Relaxed crystal structures

TlFeSe2 (C2/m), relaxed in PBE:
{"group": "C2/m", "cell": {"a": 12.591, "b": 5.419, "c": 7.345, "beta": 118.88}, "sites": [["Tl", "4i", 0.1854, 0, 0.6464], ["Fe", "4g", 0, 0.2498, 0], ["Se", "4i", 0.1678, 0, 0.0749], ["Se", "4i", 0.4583, 0, 0.7137]]}

TlFeF4 (P21/c), relaxed in PBE:
{"group": "P2_1/c", "cell": {"a": 6.558, "b": 5.471, "c": 5.498, "beta": 94.74}, "sites": [["Fe", "2a", 0, 0, 0], ["Tl", "2d", 0.5, 0, 0.5], ["F", "4e", 0.2875, 0.0565, 0.0188], ["F", "4e", -0.0425, 0.2941, 0.2027]]}

Tl3FeF6 (R-3), relaxed in PBE:
{"group": "R-3", "cell": {"a": 6.719, "c": 14.914}, "sites": [["Tl", "3a", 0, 0, 0], ["Tl", "6c", 0, 0, 0.2619], ["Fe", "3b", 0, 0, 0.5], ["F", "18f", 0.0437, 0.2561, 0.5781]]}

TlFeF4 (I41/a), relaxed in PBE:
{"group": "I4_1/a", "origin": 2, "cell": {"a": 5.984, "c": 12.98}, "sites": [["Tl", "4a", 0, 0.25, 0.125], ["Fe", "4b", 0, 0.25, 0.625], ["F", "16f", 0.136, 0.0327, 0.7034]]}

Tl2FeF5 (Cmc21), relaxed in PBE:
{"group": "Cmc2_1", "cell": {"a": 9.165, "b": 12.125, "c": 5.904}, "sites": [["Tl", "8b", 0.242, 0.1415, 0], ["Fe", "4a", 0, 0.117, 0.4988], ["F", "4a", 0, 0.0169, 0.2151], ["F", "4a", 0, 0.2109, 0.7623], ["F", "4a", 0, 0.2401, 0.2962], ["F", "8b", 0.21, 0.1046, 0.4991]]}

TlFeF4 (Ama2), relaxed in PBE:
{"group": "Ama2", "cell": {"a": 7.946, "b": 6.665, "c": 11.582}, "sites": [["Tl", "4b", 0.25, 0.0164, 0], ["Fe", "4a", 0, 0, 0.3339], ["F", "4a", 0, 0, 0.1736], ["F", "4b", 0.25, 0.4728, 0.8345], ["F", "8c", 0.0166, 0.2408, 0.4139]]}

TlFeF4 (Ama2), relaxed in PBE:
{"group": "Ama2", "cell": {"a": 7.872, "b": 10.721, "c": 6.013}, "sites": [["Fe", "4a", 0, 0, 0], ["Tl", "4b", 0.25, 0.3225, -0.0082], ["F", "4a", 0, 0, 0.3074], ["F", "4b", 0.25, 0.0306, -0.0046], ["F", "8c", -0.0305, 0.1504, -0.1472]]}

TlFeCl4 (I41/a), relaxed in PBE:
{"group": "I4_1/a", "origin": 2, "cell": {"a": 6.776, "c": 16.573}, "sites": [["Tl", "4a", 0, 0.25, 0.125], ["Fe", "4b", 0, 0.25, 0.625], ["Cl", "16f", 0.1249, 0.009, 0.6992]]}

TlFe(SeO3)2 (R3), relaxed in PBE:
{"group": "R3", "cell": {"a": 5.567, "c": 20.015}, "sites": [["Fe", "3a", 0, 0, 0], ["Tl", "3a", 0, 0, 0.8184], ["Se", "3a", 0, 0, 0.3515], ["Se", "3a", 0, 0, 0.6388], ["O", "9b", 0.1455, 0.3467, 0.0575], ["O", "9b", -0.1425, -0.3418, -0.0643]]}
